Relaxed structures: In0.6875Al0.0625Ga0.25As/In0.5Al0.25Ga0.25As0.3125P0.6875 on InP(001)

Each layer is strained to the substrate's lattice, and an alloy is one quasirandom cell.

A superlattice of the two layers (Al7As30Ga10In31P18), relaxed in r2SCAN:
96
Lattice="8.3226 0 0 0 8.3226 0 0 0 34.7264" pbc="T T T"
Ga 0.002 4.169 0.697
Al 4.165 4.171 0.74
In 4.176 8.29 0.804
In 8.313 8.298 0.781
As 2.075 4.197 2.071
As 6.253 4.155 2.066
As 2.076 8.287 2.336
As 6.252 8.314 2.354
In 2.077 2.164 3.726
In 6.25 2.169 3.763
In 6.251 6.139 3.77
In 2.075 6.151 3.826
As 0.01 2.185 5.319
As 4.155 2.186 5.31
As 4.19 6.133 5.369
As 8.298 6.133 5.381
In 4.186 0.023 6.8
In 8.3 0.023 6.803
Ga 4.178 4.135 6.777
Ga 8.308 4.133 6.783
As 2.082 4.153 8.087
As 6.242 4.071 8.172
As 2.081 8.316 8.326
As 6.245 0.107 8.414
In 2.08 2.158 9.762
Ga 6.243 2.171 9.752
In 2.077 6.151 9.762
In 6.242 6.172 9.754
As 4.262 2.213 11.214
As 8.222 2.213 11.225
As 4.162 6.129 11.317
As 8.318 6.125 11.328
In 4.178 0.037 12.684
In 8.3 0.035 12.695
Al 4.182 4.142 12.725
Ga 8.29 4.14 12.756
As 2.095 4.118 14.069
As 6.214 4.157 14.131
As 2.081 0.04 14.218
As 6.235 0.01 14.258
In 2.099 6.203 15.669
In 2.099 2.121 15.776
In 6.213 2.111 15.772
In 6.213 6.218 15.754
As 0.022 6.207 17.234
As 8.313 2.124 17.299
As 4.127 6.307 17.324
As 4.161 2.025 17.386
In 0.026 8.304 18.772
Ga 4.119 8.305 18.76
In 4.16 4.19 18.865
In 8.311 4.192 18.871
P 2.187 0.003 20.147
As 6.126 8.226 20.203
P 2.076 4.163 20.307
P 6.236 4.266 20.345
In 2.118 2.037 21.693
In 6.215 2.088 21.68
Al 6.209 6.233 21.663
In 2.12 6.29 21.683
P 8.202 6.354 22.972
P 8.318 1.99 23.113
P 4.286 6.237 23.076
P 4.175 2.096 23.193
Ga 4.202 4.197 24.408
In 8.29 4.216 24.414
Ga 4.245 8.3 24.356
Al 8.237 8.292 24.351
As 2.087 8.204 25.581
P 2.207 4.279 25.704
P 6.232 8.312 25.703
P 6.121 4.168 25.822
Ga 6.195 2.038 27.007
In 2.123 2.083 27.015
Al 2.174 6.237 27.039
Al 6.161 6.278 27.027
As 0.003 6.237 28.237
As 8.212 2.083 28.379
P 4.17 6.354 28.383
As 4.269 1.97 28.512
In 4.21 4.241 29.84
In 8.271 4.211 29.869
Ga 4.162 8.235 29.872
In 0.008 8.272 29.868
P 2.088 4.162 31.221
P 2.188 8.301 31.219
P 6.232 4.282 31.377
As 6.151 8.186 31.357
In 2.116 2.087 32.674
In 6.219 2.121 32.731
In 2.103 6.216 32.697
Al 6.227 6.172 32.785
P 0.022 2.15 34.138
P 4.247 6.137 34.12
P 8.245 6.156 34.076
P 4.148 2.162 34.201
